Relaxed point defects in AgP15 (P-1)

Each is one defect in a periodic cell, named by the atoms that it adds and removes. Nearby atoms may have rearranged, and its site needn't be the most stable one. Unless it was free, the lattice is the bulk crystal's, which may come from another functional.

W in place of one P atom (Ag4P59W, charge +1), loosely relaxed in r2SCAN+rVV10:
64
Lattice="4.4186 8.6875 -0.0237 -1.6362 -2.6123 10.7574 9.5523 -8.5548 -0.1244" pbc="T T T"
P 8.647 -1.71 0.832
P 5.86 7.001 0.81
P 9.914 1.277 0.98
P 6.984 -4.522 1.06
P 2.701 1.319 1.067
P 4.143 4.156 1.115
P 8.029 0.291 1.505
P 6.7 -2.417 1.58
P 3.942 6.27 1.617
P 0.88 0.274 1.654
P 9.439 3.339 1.659
P 2.272 3.299 1.949
P 3.04 -2.481 2.293
P 10.148 -2.445 2.432
P 4.312 0.468 2.411
P 11.368 0.549 2.533
P 5.757 3.382 2.471
P 8.391 -5.313 2.603
P 7.067 -2.215 3.749
P 8.034 -0.102 3.712
P 6.277 5.095 3.75
P 5.022 -5.586 3.823
P 3.225 -0.86 3.773
P 10.189 -0.758 3.819
P 1.05 -0.201 3.834
P 4.472 6.383 3.777
P 7.025 -6.42 3.927
P 8.874 -3.574 3.887
P 4.609 2.102 3.859
P 2.551 2.854 4.065
Ag 5.4 -3.528 5.187
Ag 9.271 -7.093 5.263
Ag 6.571 1.155 5.383
Ag 3.045 4.879 5.376
W 9.626 -4.191 6.252
P 7.654 -8.811 6.564
P 7.307 -4.478 6.632
P 11.171 -2.236 6.7
P 7.079 3.191 6.732
P 5.843 -7.535 6.882
P 8.873 -1.553 6.89
P 4.144 -2.297 6.961
P 5.193 -0.238 7.01
P 5.077 4.026 7.022
P 3.39 1.046 7.148
P 1.992 -1.644 7.163
P 10.07 -6.12 7.479
P 6.579 -5.938 8.195
P 8.151 -3.126 8.173
P 3.961 2.732 8.432
P 1.031 -3.061 8.52
P 9.321 -0.026 8.453
P 8.429 -8.83 8.634
P 11.596 -2.698 8.749
P 2.319 -0.096 8.698
P 3.026 -5.909 8.843
P 10.004 -4.186 8.877
P 8.466 -6.704 9.032
P 4.487 -2.891 9.085
P 5.833 -0.169 9.144
P 6.632 -9.484 9.749
P 5.597 1.93 9.723
P 2.682 -3.929 9.763
P 3.98 -0.961 10.016

W in place of one P atom (Ag4P59W, charge -1), loosely relaxed in r2SCAN+rVV10:
64
Lattice="4.4186 8.6875 -0.0237 -1.6362 -2.6123 10.7574 9.5523 -8.5548 -0.1244" pbc="T T T"
P 5.882 6.981 0.784
P 8.739 -1.739 0.86
P 9.995 1.238 1.018
P 2.74 1.276 1.001
P 7.104 -4.575 1.101
P 4.178 4.154 1.069
P 8.102 0.259 1.521
P 6.774 -2.453 1.553
P 0.915 0.258 1.63
P 9.527 3.32 1.634
P 3.967 6.258 1.608
P 2.335 3.249 1.915
P 3.069 -2.513 2.248
P 4.374 0.39 2.288
P 5.827 3.374 2.375
P 10.171 -2.46 2.517
P 11.402 0.546 2.64
P 8.431 -5.295 2.73
P 7.061 -2.205 3.73
P 3.281 -0.884 3.707
P 8.053 -0.141 3.735
P 4.731 2.02 3.728
P 6.314 5.061 3.706
P 5.042 -5.563 3.803
P 1.115 -0.197 3.82
P 4.513 6.364 3.766
P 10.215 -0.779 3.91
P 7.036 -6.408 4.016
P 8.903 -3.531 4.046
P 2.697 2.767 4.001
Ag 5.411 -3.529 5.192
Ag 9.401 -6.709 5.385
Ag 6.585 1.157 5.362
Ag 3.064 4.71 5.392
W 9.542 -3.844 6.314
P 7.757 -8.94 6.556
P 5.913 -7.687 6.756
P 7.169 -4.354 6.849
P 11.417 -2.428 6.774
P 7.136 3.151 6.751
P 4.093 -2.277 6.928
P 8.386 -1.704 6.905
P 5.129 -0.209 6.964
P 5.133 3.986 6.968
P 1.946 -1.614 7.142
P 3.322 1.078 7.138
P 10.104 -5.764 7.784
P 6.531 -6.056 8.138
P 9.262 -0.134 8.278
P 3.955 2.76 8.397
P 0.988 -3.076 8.461
P 7.722 -2.977 8.53
P 8.412 -8.821 8.658
P 2.246 -0.06 8.682
P 3.036 -5.918 8.878
P 11.574 -2.791 8.93
P 8.425 -6.679 9.07
P 9.741 -4.028 9.135
P 4.43 -2.869 9.061
P 5.795 -0.157 9.089
P 6.551 -9.483 9.663
P 2.631 -3.915 9.735
P 5.575 1.93 9.695
P 3.942 -0.934 9.977

W in place of one P atom (Ag4P59W, charge -3), loosely relaxed in r2SCAN+rVV10:
64
Lattice="4.4186 8.6875 -0.0237 -1.6362 -2.6123 10.7574 9.5523 -8.5548 -0.1244" pbc="T T T"
P 5.781 7.03 0.703
P 2.699 1.326 0.97
P 4.174 4.158 0.999
P 9.692 1.434 1.103
P 8.296 -1.534 1.155
P 6.614 -4.336 1.411
P 0.869 0.297 1.595
P 3.931 6.244 1.601
P 2.299 3.318 1.852
P 3.077 -2.501 2.015
P 7.953 0.464 2.016
P 10.035 -2.496 2.207
P 11.389 0.401 2.248
P 4.338 0.467 2.237
P 9.32 3.283 2.235
P 6.56 -2.295 2.26
P 5.801 3.334 2.28
P 8.381 -5.302 2.374
P 6.436 5.02 3.526
P 3.328 -0.945 3.566
P 1.174 -0.303 3.736
P 4.631 2.091 3.707
P 4.614 6.288 3.725
P 7.502 -6.761 3.755
P 9.119 -3.737 3.832
P 10.818 -1.148 3.757
P 2.65 2.958 3.955
P 8.41 0.617 4.182
P 5.433 -6.111 4.323
P 7.357 -2.498 4.295
Ag 5.51 -3.856 5.435
Ag 6.363 1.267 5.366
Ag 3.199 4.916 5.408
Ag 9.55 -7.674 5.468
W 9.115 -1.215 5.621
P 8.245 -4.864 6.303
P 6.09 -7.73 6.492
P 11.226 -2.14 6.598
P 7.035 3.267 6.707
P 7.932 -8.895 6.906
P 10.146 -5.663 6.889
P 4.201 -2.343 6.967
P 5.204 -0.253 6.979
P 5.041 4.055 7.019
P 2.029 -1.678 7.096
P 3.42 1.042 7.077
P 8.067 -2.875 7.206
P 6.657 -5.722 7.554
P 9.068 0.073 7.73
P 3.957 2.714 8.408
P 0.973 -2.998 8.494
P 2.273 -0.078 8.585
P 3.069 -5.865 8.803
P 11.086 -2.583 8.831
P 9.726 -5.559 9.017
P 8.096 -8.577 9.092
P 4.458 -2.86 9.121
P 5.845 -0.179 9.103
P 9.094 -3.423 9.171
P 7.711 -6.411 9.364
P 10.485 -0.61 9.55
P 2.63 -3.89 9.737
P 5.647 1.926 9.655
P 3.931 -0.9 9.964

W in place of one P atom (Ag4P59W, charge -2, atomic moments summing to 0.6 μB), loosely relaxed in r2SCAN+rVV10:
64
Lattice="4.4186 8.6875 -0.0237 -1.6362 -2.6123 10.7574 9.5523 -8.5548 -0.1244" pbc="T T T"
P 5.808 7.019 0.704
P 2.724 1.318 0.976
P 9.736 1.408 1.037
P 4.195 4.149 1.002
P 8.309 -1.519 1.169
P 6.646 -4.301 1.379
P 0.891 0.288 1.587
P 3.954 6.234 1.598
P 2.326 3.308 1.862
P 3.094 -2.499 2.033
P 7.989 0.495 1.974
P 9.326 3.293 2.107
P 10.042 -2.499 2.231
P 11.39 0.366 2.248
P 6.567 -2.276 2.269
P 4.357 0.464 2.251
P 5.822 3.331 2.29
P 8.375 -5.321 2.355
P 6.448 5.019 3.537
P 3.338 -0.94 3.581
P 7.466 -6.778 3.738
P 1.183 -0.304 3.73
P 4.662 2.086 3.72
P 4.627 6.284 3.725
P 9.109 -3.77 3.805
P 10.81 -1.15 3.782
P 2.678 2.95 3.966
P 5.378 -6.067 4.196
P 8.453 0.709 4.161
P 7.39 -2.509 4.29
Ag 9.541 -7.689 5.45
Ag 5.474 -3.829 5.378
Ag 6.407 1.22 5.41
Ag 3.204 4.926 5.401
W 9.109 -1.103 5.667
P 8.178 -4.864 6.305
P 6.122 -7.775 6.554
P 11.205 -2.151 6.598
P 7.022 3.266 6.727
P 7.964 -8.927 6.934
P 10.09 -5.663 6.853
P 4.191 -2.343 6.971
P 5.191 -0.246 6.987
P 5.025 4.056 7.024
P 2.022 -1.682 7.091
P 3.404 1.045 7.085
P 8.03 -2.866 7.223
P 6.592 -5.736 7.555
P 9.1 0.08 7.838
P 3.934 2.721 8.412
P 0.961 -2.995 8.492
P 2.263 -0.085 8.586
P 3.036 -5.853 8.829
P 11.088 -2.608 8.82
P 9.712 -5.567 8.986
P 8.104 -8.576 9.119
P 4.444 -2.864 9.126
P 5.825 -0.168 9.113
P 9.085 -3.43 9.151
P 7.699 -6.412 9.367
P 10.504 -0.641 9.583
P 5.614 1.934 9.673
P 2.61 -3.877 9.752
P 3.922 -0.904 9.969

W in place of one P atom (Ag4P59W, atomic moments summing to 0.8 μB), relaxed in r2SCAN+rVV10:
64
Lattice="4.4186 8.6875 -0.0237 -1.6362 -2.6123 10.7574 9.5523 -8.5548 -0.1244" pbc="T T T"
P 5.886 7.002 0.734
P 8.537 -1.604 0.803
P 2.737 1.304 0.999
P 4.204 4.15 1.036
P 7.002 -4.516 1.113
P 9.996 1.232 1.172
P 6.608 -2.395 1.496
P 0.903 0.277 1.596
P 8.013 0.385 1.558
P 3.982 6.255 1.561
P 9.468 3.312 1.7
P 2.342 3.29 1.887
P 3.07 -2.502 2.186
P 4.354 0.445 2.31
P 10.035 -2.365 2.362
P 5.828 3.369 2.373
P 8.348 -5.267 2.746
P 11.355 0.54 2.863
P 6.897 -2.128 3.687
P 3.305 -0.903 3.681
P 1.144 -0.261 3.749
P 7.901 -0.073 3.749
P 6.346 5.065 3.67
P 4.54 6.358 3.713
P 8.725 -3.364 3.815
P 4.685 2.079 3.757
P 4.973 -5.544 3.873
P 9.967 -0.855 4.017
P 2.672 2.893 3.993
P 6.977 -6.344 4.138
Ag 5.379 -3.497 5.197
Ag 9.809 -7.219 5.346
Ag 3.17 4.862 5.346
Ag 6.524 1.184 5.424
W 9.586 -2.471 5.973
P 9.459 -5.025 6.466
P 6.227 -7.785 6.577
P 7.343 -4.559 6.745
P 8.172 -8.853 6.848
P 7.145 3.14 6.816
P 11.692 -2.294 6.905
P 5.149 3.987 6.944
P 4.165 -2.297 6.996
P 5.167 -0.221 7.022
P 2.005 -1.66 7.088
P 3.349 1.061 7.108
P 9.333 -0.468 7.609
P 7.967 -2.773 7.835
P 6.357 -6.074 7.988
P 3.91 2.786 8.341
P 0.979 -3.053 8.424
P 9.889 -5.584 8.584
P 2.23 -0.08 8.61
P 8.305 -8.671 9.034
P 2.964 -5.911 8.962
P 4.416 -2.862 9.139
P 11.42 -2.723 9.162
P 5.765 -0.119 9.164
P 8.039 -6.54 9.384
P 9.431 -3.628 9.444
P 10.679 -0.71 9.515
P 5.469 1.975 9.723
P 2.578 -3.877 9.763
P 3.885 -0.904 9.995
